Relaxed structures from a DFT study of Sb on Ge's site in free-standing monolayer GeSe (puckered)

They can include metastable forms and reference structures, such as a clean host or a free molecule. Learned potentials proposed many of the starting structures, and made any amorphous part.

A slab (Ge49SbSe50, charge -1), relaxed in r2SCAN+rVV10:
100
Lattice="18.8253 0 0 0 23.1651 0 0 0 19" pbc="T T F"
Se 2.211 2.328 7.816
Ge 3.834 4.319 7.938
Ge 3.818 0.006 8.003
Ge 11.35 18.369 8.005
Ge 15.071 18.409 8.033
Ge 18.808 18.492 8.004
Ge 3.749 18.588 8.004
Se 5.833 21.11 8.006
Ge 7.616 22.901 7.962
Ge 18.733 23.158 8.001
Ge 7.555 4.552 8.15
Ge 7.473 9.219 8.137
Ge 0.003 13.844 8.086
Ge 15.073 13.836 8.105
Ge 3.747 13.882 8.057
Ge 7.497 13.926 8.06
Ge 11.26 13.91 8.105
Se 9.464 16.689 8.109
Se 1.879 16.804 8.143
Se 5.63 16.873 8.112
Ge 7.556 18.592 8.069
Se 1.819 21.488 8.053
Ge 11.336 23.081 8.089
Ge 11.303 4.648 8.229
Ge 3.7 9.214 8.154
Ge 11.24 9.281 8.196
Ge 15.029 9.287 8.236
Ge 18.795 9.264 8.238
Se 1.885 12.133 8.248
Se 13.154 12.149 8.217
Se 5.629 12.174 8.218
Se 9.359 12.19 8.231
Se 13.241 16.642 8.171
Se 16.962 16.716 8.163
Se 9.561 21.272 8.168
Se 13.223 21.387 8.207
Se 16.888 21.396 8.182
Ge 15.045 23.155 8.153
Se 5.78 2.754 8.267
Se 9.467 2.881 8.277
Se 5.591 7.486 8.258
Se 9.372 7.527 8.333
Se 16.961 12.106 8.27
Se 13.21 2.974 8.404
Ge 15.045 4.768 8.362
Se 1.813 7.517 8.39
Se 13.127 7.581 8.412
Se 16.905 3.049 8.531
Se 16.906 7.562 8.471
Ge 0.116 4.508 8.907
Sb 1.55 2.628 10.298
Se 7.638 0.354 10.437
Se 3.643 5.059 10.415
Se 0.004 19.102 10.44
Se 3.733 19.193 10.444
Se 3.932 0.179 10.45
Se 18.723 0.538 10.489
Se 0.031 14.482 10.525
Se 3.77 14.542 10.485
Se 7.488 14.573 10.495
Se 11.38 18.948 10.466
Se 7.61 18.977 10.525
Se 15.087 19.016 10.491
Ge 1.864 20.908 10.516
Ge 5.654 20.926 10.477
Se 11.311 0.496 10.552
Se 14.987 0.481 10.633
Se 7.479 5.155 10.598
Se 3.774 9.89 10.589
Se 7.469 9.862 10.573
Se 11.222 9.945 10.625
Se 11.288 14.448 10.556
Se 15.097 14.424 10.557
Ge 13.192 16.14 10.643
Ge 16.962 16.179 10.63
Ge 1.888 16.251 10.599
Ge 5.632 16.316 10.568
Ge 9.411 16.266 10.568
Ge 9.481 20.66 10.633
Ge 13.196 20.712 10.645
Ge 16.932 20.769 10.617
Ge 5.674 1.954 10.696
Ge 9.394 2.158 10.693
Se 11.222 5.227 10.684
Ge 5.522 6.79 10.67
Se 0.014 9.883 10.68
Se 14.998 9.97 10.667
Ge 1.905 11.613 10.719
Ge 5.631 11.624 10.677
Ge 9.322 11.632 10.692
Ge 16.939 11.632 10.746
Ge 13.104 11.7 10.684
Ge 13.143 2.234 10.81
Se 14.99 5.355 10.816
Ge 9.316 6.925 10.784
Ge 16.842 2.208 10.87
Ge 1.958 7.01 10.855
Ge 13.059 7.002 10.874
Ge 16.752 7.258 10.966
Se 18.668 5.638 11.184

A slab (Ge49SbSe50, charge -1, net moment 2 μB), relaxed in r2SCAN+rVV10:
100
Lattice="18.8253 0 0 0 23.1651 0 0 0 19" pbc="T T F"
Ge 0.056 4.499 7.925
Ge 3.737 4.559 7.889
Ge 3.76 9.234 7.881
Ge 7.56 9.237 7.897
Ge 11.313 9.172 7.908
Ge 15.079 9.181 7.914
Ge 18.804 9.215 7.883
Ge 3.761 13.873 7.861
Ge 7.538 13.865 7.864
Ge 11.313 13.879 7.869
Ge 15.051 13.884 7.866
Ge 18.819 13.884 7.863
Ge 3.769 18.539 7.933
Ge 7.529 18.499 7.891
Ge 11.283 18.501 7.894
Ge 15.052 18.542 7.91
Ge 18.813 18.558 7.926
Ge 7.521 0.004 8.045
Ge 7.468 4.535 8.02
Ge 15.132 4.506 8.004
Ge 11.296 4.572 8.004
Se 1.872 7.513 8.024
Se 5.667 7.538 8.039
Se 5.644 12.142 7.991
Se 9.428 12.145 7.996
Se 13.185 12.14 8.007
Se 1.875 12.15 7.993
Se 16.937 12.158 7.995
Se 1.877 16.818 8.019
Se 5.641 16.777 8.006
Se 9.401 16.759 7.991
Se 13.169 16.776 7.986
Se 16.942 16.809 8.007
Se 16.925 21.396 8.032
Ge 11.279 23.129 7.984
Ge 15.046 23.119 7.97
Ge 3.729 23.157 8.029
Ge 0.006 0.015 8.105
Se 13.183 2.844 8.14
Se 1.926 2.872 8.055
Se 9.412 7.471 8.082
Se 13.199 7.452 8.085
Se 16.954 7.469 8.091
Se 1.883 21.401 8.091
Se 5.643 21.436 8.121
Se 9.395 21.409 8.093
Se 13.148 21.393 8.072
Se 5.59 2.82 8.232
Se 16.99 2.768 8.176
Se 9.398 2.859 8.164
Se 11.306 9.832 10.341
Se 15.07 9.843 10.349
Se 3.759 9.85 10.333
Se 7.54 9.861 10.342
Se 18.821 9.857 10.33
Se 7.528 14.444 10.315
Se 3.756 14.463 10.313
Se 11.302 14.467 10.317
Se 15.059 14.479 10.313
Se 18.821 14.475 10.313
Se 11.291 0.523 10.445
Se 15.037 0.485 10.438
Se 0.052 5.165 10.4
Se 7.501 5.215 10.444
Se 11.303 5.193 10.446
Se 15.093 5.159 10.441
Se 3.762 5.297 10.368
Ge 5.644 11.576 10.449
Ge 9.409 16.178 10.443
Ge 13.179 16.211 10.438
Se 7.539 19.032 10.352
Se 11.279 19.037 10.355
Se 3.774 19.057 10.394
Se 15.052 19.07 10.358
Se 18.809 19.099 10.382
Se 7.55 0.529 10.504
Ge 9.405 6.916 10.545
Ge 13.216 6.893 10.547
Ge 1.865 6.964 10.501
Ge 5.641 6.997 10.507
Ge 1.877 11.577 10.451
Ge 9.432 11.575 10.452
Ge 13.186 11.561 10.462
Ge 16.944 11.579 10.452
Ge 1.879 16.199 10.458
Ge 5.647 16.179 10.452
Ge 16.939 16.209 10.451
Ge 1.879 20.814 10.532
Ge 9.404 20.776 10.526
Ge 13.165 20.765 10.514
Ge 16.951 20.878 10.49
Se 3.835 0.344 10.555
Se 18.789 0.35 10.563
Ge 17.011 2.129 10.637
Ge 9.411 2.249 10.615
Ge 13.189 2.23 10.586
Ge 16.997 6.872 10.555
Ge 5.669 20.763 10.554
Ge 5.543 2.246 10.702
Sb 2.277 2.356 11.139

A slab (Ge49SbSe50, charge -1), relaxed in r2SCAN+rVV10:
100
Lattice="18.8253 0 0 0 23.1651 0 0 0 19" pbc="T T F"
Se 1.884 2.824 7.725
Ge 0.052 4.472 7.823
Ge 3.714 4.472 7.824
Ge 0.018 9.179 7.943
Ge 3.748 9.179 7.943
Ge 7.485 4.508 7.981
Ge 15.106 4.509 7.982
Ge 11.296 4.574 8.005
Ge 7.503 9.207 7.966
Ge 11.296 9.198 7.962
Ge 15.089 9.207 7.967
Ge 0.005 13.892 8.007
Ge 3.761 13.892 8.007
Ge 7.525 13.882 8.006
Ge 11.296 13.883 8.008
Ge 15.067 13.881 8.006
Ge 0.066 0.088 8.105
Ge 3.7 0.087 8.1
Se 5.636 2.754 8.148
Se 16.955 2.754 8.148
Se 1.883 7.447 8.085
Se 5.64 7.479 8.098
Se 9.399 7.482 8.095
Se 13.193 7.483 8.095
Se 16.952 7.479 8.098
Se 1.883 12.165 8.123
Se 5.64 12.159 8.122
Se 9.412 12.154 8.125
Se 13.18 12.154 8.126
Se 16.952 12.159 8.122
Ge 7.52 18.543 8.067
Ge 11.296 18.537 8.079
Ge 15.072 18.543 8.068
Ge 0.003 18.57 8.094
Ge 3.763 18.57 8.094
Ge 7.52 23.149 8.105
Ge 11.296 23.112 8.084
Ge 15.072 23.149 8.105
Se 9.421 2.842 8.166
Se 13.171 2.843 8.167
Se 1.883 16.836 8.208
Se 5.636 16.818 8.195
Se 9.406 16.807 8.172
Se 13.186 16.808 8.172
Se 16.956 16.818 8.195
Se 9.411 21.398 8.237
Se 13.181 21.397 8.238
Se 1.883 21.47 8.302
Se 5.616 21.485 8.273
Se 16.976 21.486 8.275
Se 0.038 5.07 10.347
Se 3.729 5.071 10.348
Se 7.503 5.163 10.418
Se 11.296 5.21 10.445
Se 15.088 5.164 10.419
Se 0.011 9.798 10.4
Se 3.756 9.798 10.4
Se 7.52 9.808 10.419
Se 11.296 9.797 10.412
Se 15.072 9.807 10.419
Se 11.296 0.569 10.528
Ge 9.376 6.904 10.548
Ge 13.216 6.905 10.548
Se 0.005 14.459 10.467
Se 3.762 14.459 10.467
Se 7.526 14.452 10.461
Se 11.296 14.46 10.461
Se 15.065 14.452 10.461
Se 7.527 19.091 10.523
Se 11.296 19.066 10.542
Se 15.065 19.091 10.523
Se 3.804 0.504 10.617
Se 18.787 0.505 10.623
Se 7.545 0.589 10.553
Se 15.046 0.589 10.554
Ge 5.634 2.312 10.631
Ge 9.423 2.309 10.634
Ge 13.168 2.309 10.635
Ge 16.957 2.313 10.631
Ge 1.883 6.784 10.554
Ge 5.56 6.829 10.551
Ge 17.033 6.829 10.551
Ge 1.883 11.52 10.566
Ge 5.628 11.522 10.565
Ge 9.408 11.524 10.568
Ge 13.183 11.524 10.568
Ge 16.964 11.522 10.565
Ge 1.883 16.187 10.642
Ge 5.646 16.182 10.632
Ge 9.407 16.184 10.612
Ge 13.184 16.184 10.612
Ge 16.946 16.182 10.632
Se -0.001 19.12 10.554
Se 3.768 19.12 10.555
Ge 5.65 20.84 10.719
Ge 9.415 20.804 10.679
Ge 13.177 20.804 10.679
Ge 16.941 20.839 10.719
Ge 1.884 20.856 10.753
Sb 1.885 2.181 11.275

A slab (Ge49SbSe50, charge -1), relaxed in HSE06:
100
Lattice="18.9911 0 0 0 23.0254 0 0 0 19" pbc="T T F"
Se 2.245 2.254 7.832
Ge 3.877 4.263 7.948
Ge 3.827 0 7.985
Ge 3.784 13.794 8.045
Ge 11.461 18.215 7.998
Ge 15.209 18.263 8.026
Ge 18.972 18.362 7.996
Ge 3.78 18.47 7.996
Se 5.912 20.923 7.982
Se 1.816 21.337 8.033
Ge 7.704 22.713 7.956
Ge 18.881 23.001 7.995
Ge 7.628 4.51 8.15
Ge 7.54 9.158 8.13
Ge 0.009 13.742 8.076
Ge 15.212 13.734 8.101
Ge 7.567 13.847 8.051
Ge 11.363 13.831 8.106
Se 9.565 16.54 8.07
Se 13.374 16.487 8.144
Se 17.118 16.575 8.137
Se 1.894 16.679 8.113
Se 5.675 16.757 8.08
Ge 7.614 18.487 8.072
Ge 11.439 22.911 8.088
Ge 11.404 4.623 8.24
Se 5.643 7.421 8.24
Ge 3.739 9.155 8.15
Ge 11.341 9.227 8.192
Ge 15.164 9.241 8.239
Ge 18.968 9.214 8.236
Se 1.912 12.034 8.216
Se 17.121 11.999 8.238
Se 5.683 12.087 8.187
Se 9.441 12.107 8.199
Se 13.276 12.051 8.185
Se 9.664 21.086 8.153
Se 13.343 21.224 8.193
Se 17.026 21.238 8.16
Ge 15.169 22.999 8.155
Se 5.84 2.697 8.251
Se 9.557 2.846 8.271
Se 9.457 7.466 8.313
Se 13.328 2.95 8.402
Ge 15.178 4.75 8.379
Se 1.835 7.461 8.369
Se 13.244 7.525 8.391
Se 17.058 7.512 8.449
Se 17.05 3.021 8.539
Ge 0.115 4.466 8.903
Sb 1.543 2.574 10.295
Se 3.991 0.12 10.436
Se 7.721 0.298 10.432
Se 3.676 4.992 10.409
Se -0.001 18.956 10.436
Se 3.756 19.054 10.438
Se 18.871 0.503 10.488
Se 0.041 14.362 10.517
Se 3.806 14.437 10.475
Se 7.552 14.473 10.487
Ge 5.685 16.219 10.537
Ge 9.493 16.171 10.53
Se 7.696 18.802 10.535
Se 11.498 18.774 10.465
Se 15.225 18.857 10.485
Ge 1.873 20.767 10.497
Ge 5.688 20.799 10.452
Se 11.414 0.461 10.551
Se 15.114 0.45 10.635
Se 7.547 5.106 10.594
Se 3.815 9.815 10.585
Se 7.538 9.794 10.563
Se 11.319 9.88 10.619
Ge 5.685 11.556 10.647
Se 11.396 14.327 10.561
Se 15.244 14.293 10.557
Ge 13.316 16.012 10.62
Ge 1.907 16.141 10.57
Ge 17.119 16.055 10.606
Ge 9.577 20.482 10.62
Ge 13.318 20.55 10.63
Ge 17.076 20.619 10.596
Ge 5.748 1.901 10.676
Ge 9.483 2.12 10.681
Se 11.323 5.193 10.692
Ge 5.568 6.732 10.65
Se 0.027 9.811 10.679
Se 15.136 9.898 10.671
Ge 1.933 11.542 10.69
Ge 9.407 11.57 10.66
Ge 13.222 11.636 10.654
Ge 17.095 11.56 10.716
Ge 13.254 2.207 10.803
Se 15.124 5.334 10.826
Ge 9.396 6.886 10.764
Ge 1.979 6.958 10.829
Ge 16.982 2.176 10.872
Ge 13.176 6.977 10.855
Ge 16.922 7.229 10.942
Se 18.842 5.592 11.168

A slab (Ge49SbSe50, charge -2, net moment 1 μB), relaxed in r2SCAN+rVV10:
100
Lattice="18.8253 0 0 0 23.1651 0 0 0 19" pbc="T T F"
Ge 0 13.887 7.718
Ge 3.766 13.887 7.74
Ge 7.526 13.89 7.731
Ge 11.299 13.918 7.71
Ge 15.047 13.916 7.702
Se 13.19 16.727 7.74
Ge 11.3 18.503 7.72
Ge 15.073 18.505 7.716
Ge 7.56 9.237 7.845
Ge 11.289 9.155 7.835
Ge 15.037 9.173 7.826
Ge 3.761 9.255 7.829
Ge 18.774 9.252 7.808
Se 13.17 12.177 7.844
Se 16.934 12.171 7.837
Se 9.377 16.791 7.804
Se 16.987 16.792 7.809
Ge 0.009 18.573 7.803
Ge 7.528 18.566 7.8
Se 1.888 12.154 7.867
Se 5.642 12.153 7.879
Se 9.414 12.173 7.86
Se 1.893 16.832 7.885
Se 5.638 16.832 7.889
Ge 3.765 18.594 7.87
Se 9.446 21.339 7.894
Se 13.184 21.358 7.915
Se 16.93 21.373 7.898
Ge 11.307 23.082 7.871
Ge 15.06 23.097 7.867
Ge 0.073 4.515 7.998
Ge 15.123 4.52 8.012
Ge 3.744 4.552 7.95
Se 16.932 7.494 8.047
Se 1.848 7.566 7.984
Se 5.666 7.557 8.033
Ge 0.007 0.017 8.086
Se 13.164 2.864 8.128
Ge 11.212 4.525 8.053
Se 13.167 7.438 8.061
Se 9.394 7.468 8.08
Se 1.916 21.446 8.103
Se 5.619 21.445 8.093
Ge 7.553 23.141 8.094
Se 16.994 2.804 8.205
Ge 7.414 4.479 8.151
Ge 3.758 0.066 8.285
Se 9.341 2.806 8.294
Se 1.935 2.9 8.301
Se 5.523 2.847 8.527
Se 11.299 14.52 10.145
Se 15.06 14.507 10.139
Se 11.301 9.907 10.239
Se 15.042 9.914 10.233
Se 18.795 9.933 10.242
Se 0 14.476 10.161
Se 3.763 14.492 10.187
Se 7.53 14.485 10.171
Ge 13.183 16.273 10.205
Se 11.31 18.963 10.163
Se 15.075 18.988 10.16
Se 15.022 0.43 10.343
Se 3.754 9.91 10.269
Se 7.546 9.931 10.271
Ge 1.865 11.637 10.334
Ge 5.644 11.636 10.345
Ge 13.172 11.641 10.307
Ge 9.434 11.65 10.323
Ge 16.914 11.654 10.302
Ge 1.874 16.215 10.316
Ge 5.651 16.218 10.321
Ge 9.412 16.235 10.257
Ge 16.946 16.223 10.259
Se 3.764 19.038 10.335
Se 7.576 19.054 10.26
Se 18.791 19.066 10.262
Ge 13.183 20.661 10.349
Se 11.361 0.407 10.353
Se 15.072 5.195 10.439
Se 0.015 5.279 10.435
Se 3.721 5.473 10.39
Ge 9.423 20.85 10.357
Ge 16.949 20.86 10.354
Se 7.686 0.176 10.534
Se 18.73 0.267 10.516
Ge 13.185 2.152 10.545
Se 11.281 5.205 10.476
Se 7.491 5.294 10.534
Ge 13.185 6.908 10.533
Ge 16.944 6.946 10.527
Ge 1.811 7.104 10.479
Ge 5.647 7.101 10.522
Ge 1.857 20.784 10.511
Ge 5.683 20.758 10.502
Ge 17.001 2.041 10.641
Ge 9.41 6.96 10.56
Ge 9.385 1.985 10.707
Se 3.849 0.183 10.825
Ge 5.27 2.352 11.053
Sb 2.609 2.469 11.298

A slab (Ge49SbSe50, charge -2, net moment 1 μB), relaxed in r2SCAN+rVV10:
100
Lattice="18.8253 0 0 0 23.1651 0 0 0 19" pbc="T T F"
Ge 7.548 9.291 7.649
Ge 11.391 9.265 7.641
Ge 11.333 13.886 7.61
Ge 15.093 13.91 7.621
Ge 3.729 9.242 7.679
Ge 15.117 9.175 7.683
Ge 18.818 9.185 7.699
Se 9.416 12.171 7.706
Se 13.226 12.151 7.699
Ge 3.744 13.928 7.699
Ge 7.519 13.903 7.65
Ge 18.821 13.941 7.685
Ge 11.269 18.476 7.738
Ge 3.701 4.57 7.753
Ge 7.563 4.672 7.786
Se 5.655 7.572 7.823
Se 9.47 7.591 7.782
Se 1.867 12.196 7.789
Se 5.623 12.177 7.762
Se 16.97 12.181 7.764
Se 9.417 16.705 7.765
Se 13.167 16.782 7.787
Se 16.924 16.834 7.798
Ge 7.53 18.497 7.832
Ge 15.044 18.57 7.781
Ge 0.075 4.42 7.862
Ge 15.153 4.431 7.909
Ge 11.298 4.525 7.852
Se 16.972 7.448 7.914
Se 1.877 7.492 7.882
Se 13.222 7.48 7.864
Se 5.602 16.825 7.889
Se 1.874 16.852 7.92
Ge 18.811 18.609 7.887
Ge 11.224 23.113 7.946
Ge 3.735 18.622 7.996
Se 13.109 21.398 8.008
Ge 7.427 23.053 8.003
Ge 15.05 23.104 7.975
Se 13.174 2.8 8.08
Se 9.369 2.873 8.077
Se 5.687 2.996 8.065
Se 9.36 21.381 8.089
Se 16.93 21.396 8.057
Se 16.999 2.706 8.177
Se 1.957 2.857 8.158
Se 5.659 21.252 8.202
Ge 0.051 0.03 8.272
Se 1.941 21.454 8.35
Ge 3.866 23.102 8.92
Se 0.002 9.878 10.129
Se 3.756 9.892 10.12
Se 7.552 9.901 10.092
Se 11.338 9.917 10.071
Se 15.084 9.875 10.101
Se 7.532 14.421 10.108
Se 11.327 14.384 10.066
Se 15.068 14.457 10.068
Se 18.796 14.488 10.137
Se 3.815 5.33 10.207
Se 11.298 5.286 10.247
Se 7.59 5.424 10.206
Ge 1.87 11.609 10.239
Ge 5.647 11.61 10.214
Ge 9.444 11.629 10.165
Ge 13.226 11.631 10.162
Ge 16.951 11.602 10.22
Se 3.748 14.455 10.159
Ge 9.439 16.129 10.208
Ge 13.178 16.148 10.222
Ge 16.926 16.24 10.238
Se 11.283 18.953 10.22
Se 15.001 19.013 10.245
Se 0.036 5.205 10.299
Se 15.082 5.203 10.305
Ge 13.223 6.95 10.337
Ge 5.666 7.089 10.302
Ge 9.481 7.105 10.255
Ge 1.86 16.203 10.333
Ge 5.65 16.162 10.307
Se 7.633 18.798 10.305
Se 18.725 18.939 10.337
Se 11.207 0.528 10.394
Se 14.96 0.462 10.435
Se 7.385 0.576 10.421
Ge 16.989 6.91 10.394
Ge 1.871 6.96 10.367
Ge 13.133 20.712 10.424
Ge 13.128 2.216 10.536
Ge 9.298 2.253 10.534
Se 3.77 18.972 10.49
Ge 9.399 20.63 10.493
Ge 16.937 20.766 10.486
Ge 5.857 2.703 10.559
Ge 5.763 20.597 10.611
Se 18.745 0.367 10.683
Ge 16.979 2.091 10.666
Ge 1.85 20.767 10.748
Sb 3.256 2.068 11.118
Se 3.896 22.701 11.39

A slab (Ge49SbSe50, charge -2, net moment 1 μB), relaxed in HSE06:
100
Lattice="18.9911 0 0 0 23.0254 0 0 0 19" pbc="T T F"
Ge 15.243 9.113 7.607
Ge 18.979 9.114 7.628
Ge 3.754 9.171 7.607
Ge 7.609 9.227 7.578
Ge 11.487 9.197 7.565
Se 9.49 12.093 7.627
Se 13.339 12.081 7.62
Ge 7.578 13.826 7.627
Ge 11.424 13.817 7.588
Ge 15.223 13.839 7.6
Ge 3.722 4.504 7.748
Se 5.699 7.503 7.734
Se 9.548 7.524 7.689
Se 1.875 12.12 7.719
Se 5.66 12.099 7.686
Se 17.119 12.107 7.692
Ge 3.767 13.855 7.68
Ge 18.982 13.87 7.667
Ge 0.069 4.337 7.849
Ge 11.395 4.453 7.825
Ge 7.617 4.604 7.761
Se 1.888 7.415 7.797
Se 13.336 7.412 7.777
Se 17.111 7.382 7.825
Se 9.489 16.575 7.754
Se 13.275 16.651 7.773
Se 17.073 16.729 7.804
Ge 11.362 18.342 7.774
Ge 15.167 18.454 7.829
Ge 15.295 4.336 7.895
Se 1.881 16.747 7.928
Se 5.643 16.7 7.885
Ge 7.586 18.37 7.878
Ge 3.766 18.506 8.047
Ge 18.968 18.509 7.958
Se 13.21 21.219 8.045
Ge 7.493 22.879 8.045
Ge 11.314 22.939 7.995
Ge 15.168 22.926 8.026
Se 13.286 2.722 8.078
Se 9.446 2.809 8.066
Se 5.729 2.933 8.069
Se 9.437 21.204 8.132
Se 17.065 21.215 8.091
Se 17.151 2.61 8.209
Se 1.969 2.792 8.164
Se 5.714 21.072 8.246
Se 1.96 21.267 8.398
Ge 0.042 23.007 8.351
Ge 3.904 22.908 8.96
Se 3.782 9.806 10.047
Se 7.613 9.82 10.021
Se 11.434 9.836 9.995
Se 15.21 9.8 10.025
Se 18.987 9.792 10.058
Ge 5.689 11.529 10.131
Ge 17.096 11.521 10.141
Ge 9.524 11.551 10.08
Ge 13.335 11.557 10.077
Se 11.42 14.246 10.054
Se 7.591 14.279 10.096
Se 15.197 14.324 10.059
Se 18.957 14.36 10.131
Se 3.846 5.291 10.179
Se 11.395 5.255 10.2
Se 7.655 5.393 10.158
Ge 5.712 7.056 10.217
Ge 9.558 7.074 10.166
Ge 1.88 11.524 10.162
Se 3.772 14.323 10.15
Ge 9.512 15.993 10.192
Ge 13.29 16.017 10.204
Ge 17.07 16.116 10.236
Se 0.022 5.189 10.256
Se 15.21 5.169 10.263
Ge 1.883 6.931 10.287
Ge 13.336 6.916 10.253
Ge 17.128 6.887 10.309
Ge 5.694 16.028 10.296
Ge 1.87 16.077 10.33
Se 11.371 18.766 10.264
Se 15.114 18.835 10.298
Se 11.296 0.504 10.437
Se 7.699 18.616 10.356
Se 18.875 18.783 10.416
Se 15.066 0.41 10.487
Se 7.451 0.552 10.456
Ge 9.371 2.232 10.532
Ge 13.233 2.187 10.542
Se 3.813 18.798 10.547
Ge 9.48 20.447 10.532
Ge 13.235 20.533 10.461
Ge 17.074 20.618 10.529
Ge 5.905 2.683 10.563
Ge 17.109 2.016 10.702
Ge 5.816 20.425 10.658
Se 18.859 0.253 10.77
Ge 1.879 20.605 10.8
Sb 3.309 2.027 11.143
Se 3.932 22.523 11.435

A slab (Ge49SbSe50, charge +1), relaxed in HSE06:
100
Lattice="18.9911 0 0 0 23.0254 0 0 0 19" pbc="T T F"
Ge 7.638 4.615 8.195
Ge 11.395 4.596 8.188
Ge 15.152 4.615 8.195
Ge 3.865 4.665 8.194
Ge 18.925 4.665 8.194
Ge 3.807 9.185 8.208
Ge 7.606 9.179 8.21
Ge 11.395 9.189 8.215
Ge 15.184 9.179 8.211
Ge 18.983 9.185 8.208
Ge 11.395 13.749 8.215
Ge -0.002 13.753 8.217
Ge 3.8 13.753 8.216
Ge 7.6 13.755 8.217
Ge 15.19 13.755 8.218
Ge 0.002 18.336 8.203
Ge 3.797 18.337 8.203
Ge 7.595 18.358 8.207
Ge 11.395 18.377 8.212
Ge 15.195 18.358 8.208
Ge -0.001 22.968 8.186
Ge 3.8 22.968 8.186
Ge 7.599 23.007 8.195
Ge 11.395 23.001 8.195
Ge 15.191 23.007 8.195
Se 1.899 2.911 8.267
Se 5.713 2.892 8.3
Se 9.504 2.858 8.307
Se 13.286 2.858 8.308
Se 17.076 2.892 8.3
Se 5.7 7.433 8.318
Se 9.5 7.448 8.317
Se 13.29 7.448 8.317
Se 17.09 7.433 8.319
Se 1.899 7.45 8.314
Se 1.899 12.021 8.335
Se 5.702 12.025 8.339
Se 9.496 12.02 8.341
Se 13.294 12.02 8.341
Se 17.088 12.025 8.339
Se 1.899 16.613 8.342
Se 5.7 16.623 8.344
Se 17.09 16.623 8.345
Se 5.685 21.275 8.35
Se 9.485 21.276 8.331
Se 13.305 21.276 8.332
Se 9.498 16.647 8.353
Se 13.292 16.647 8.353
Se 1.899 21.261 8.355
Se 17.104 21.275 8.35
Se 7.601 0.585 10.65
Se 3.803 5.161 10.649
Se 18.987 5.161 10.649
Se 3.858 0.564 10.681
Se 11.395 0.554 10.651
Se 15.189 0.585 10.65
Se 18.931 0.565 10.681
Se 7.611 5.153 10.662
Se 11.395 5.151 10.653
Se 15.179 5.153 10.663
Se -0.001 9.723 10.669
Se 3.8 9.723 10.669
Se 7.595 9.718 10.674
Se 11.395 9.725 10.682
Se 15.195 9.718 10.674
Se -0.002 14.316 10.678
Se 3.801 14.316 10.678
Se 7.602 14.325 10.677
Se 11.395 14.325 10.674
Se 15.188 14.325 10.678
Se 0.002 18.926 10.667
Se 3.796 18.926 10.666
Se 7.594 18.955 10.666
Se 11.395 18.979 10.666
Se 15.196 18.955 10.667
Sb 1.899 2.307 10.772
Ge 9.52 2.303 10.768
Ge 13.269 2.303 10.769
Ge 5.784 2.366 10.756
Ge 17.006 2.366 10.756
Ge 1.899 6.914 10.765
Ge 5.732 6.899 10.776
Ge 9.513 6.893 10.777
Ge 13.276 6.893 10.777
Ge 17.058 6.899 10.776
Ge 1.899 11.459 10.792
Ge 5.701 11.458 10.797
Ge 9.495 11.456 10.8
Ge 13.295 11.456 10.801
Ge 17.089 11.458 10.797
Ge 1.899 16.041 10.805
Ge 5.699 16.047 10.806
Ge 17.091 16.047 10.806
Ge 9.498 16.055 10.811
Ge 13.291 16.055 10.811
Ge 1.899 20.635 10.814
Ge 5.693 20.65 10.806
Ge 9.492 20.698 10.791
Ge 13.298 20.698 10.791
Ge 17.096 20.65 10.807

A slab (Ge49SbSe50, net moment 1 μB), relaxed in HSE06:
100
Lattice="18.9911 0 0 0 23.0254 0 0 0 19" pbc="T T F"
Ge 11.37 18.348 8.045
Ge 3.813 9.222 8.129
Ge 7.666 9.226 8.122
Ge 11.444 9.164 8.134
Ge 18.977 9.188 8.145
Ge 0 13.788 8.078
Ge 3.798 13.768 8.071
Ge 7.611 13.762 8.065
Ge 11.42 13.789 8.069
Ge 15.2 13.801 8.074
Se 13.266 16.623 8.139
Ge 7.587 18.345 8.058
Ge 3.807 18.377 8.096
Ge 15.168 18.396 8.08
Ge 18.988 18.419 8.107
Ge 15.164 22.948 8.13
Ge 11.378 23.004 8.149
Ge 7.588 0.01 8.174
Ge 7.625 4.615 8.218
Ge 11.435 4.584 8.206
Ge 3.881 4.715 8.227
Se 5.742 7.512 8.237
Ge 15.217 9.15 8.15
Se 1.895 12.043 8.203
Se 5.699 12.033 8.187
Se 9.52 12.042 8.178
Se 13.319 12.058 8.201
Se 17.095 12.064 8.209
Se 5.695 16.619 8.174
Se 9.471 16.612 8.161
Se 1.897 16.671 8.191
Se 17.097 16.681 8.175
Se 1.913 21.229 8.246
Se 13.249 21.245 8.219
Se 17.047 21.184 8.161
Se 9.465 21.29 8.241
Ge 3.778 22.975 8.186
Se 13.322 2.836 8.335
Se 9.512 2.875 8.324
Ge 15.254 4.525 8.256
Ge 18.966 4.588 8.282
Se 13.33 7.421 8.303
Se 17.114 7.422 8.324
Se 1.905 7.483 8.271
Se 9.534 7.456 8.281
Se 5.689 21.293 8.279
Ge 18.947 22.94 8.252
Se 17.149 2.793 8.442
Se 1.977 2.944 8.443
Se 5.698 2.913 8.381
Se 3.796 14.346 10.525
Se 7.599 14.322 10.521
Se -0.002 14.375 10.527
Se 11.401 14.355 10.522
Se 15.195 14.393 10.523
Se 7.596 18.903 10.524
Se 11.356 18.901 10.507
Se 15.154 18.9 10.528
Se 15.15 0.423 10.61
Se 11.384 0.513 10.617
Se 7.614 0.554 10.636
Se 0.001 9.797 10.588
Se 3.811 9.789 10.581
Se 7.629 9.803 10.573
Se 11.426 9.793 10.573
Se 15.21 9.788 10.587
Ge 9.533 11.535 10.644
Ge 1.903 16.091 10.643
Ge 5.703 16.062 10.632
Ge 9.492 16.061 10.625
Ge 13.289 16.12 10.605
Ge 17.091 16.121 10.63
Se 3.818 18.901 10.56
Se 18.984 18.961 10.57
Ge 17.09 20.729 10.638
Se 18.874 0.189 10.72
Se 3.866 0.457 10.699
Se 0.045 5.211 10.704
Se 7.621 5.228 10.657
Se 11.423 5.162 10.657
Se 15.217 5.152 10.695
Se 3.858 5.328 10.657
Ge 9.545 6.921 10.748
Ge 1.917 7.015 10.737
Ge 5.777 7.041 10.707
Ge 1.905 11.524 10.668
Ge 5.719 11.525 10.654
Ge 13.315 11.525 10.665
Ge 17.094 11.531 10.672
Ge 5.708 20.612 10.714
Ge 9.483 20.639 10.678
Ge 13.271 20.612 10.668
Ge 1.906 20.652 10.695
Ge 13.308 2.203 10.773
Ge 5.712 2.274 10.821
Ge 9.521 2.271 10.77
Ge 13.323 6.887 10.77
Ge 17.09 6.907 10.793
Ge 17.127 2.029 10.87
Sb 2.108 2.397 10.955
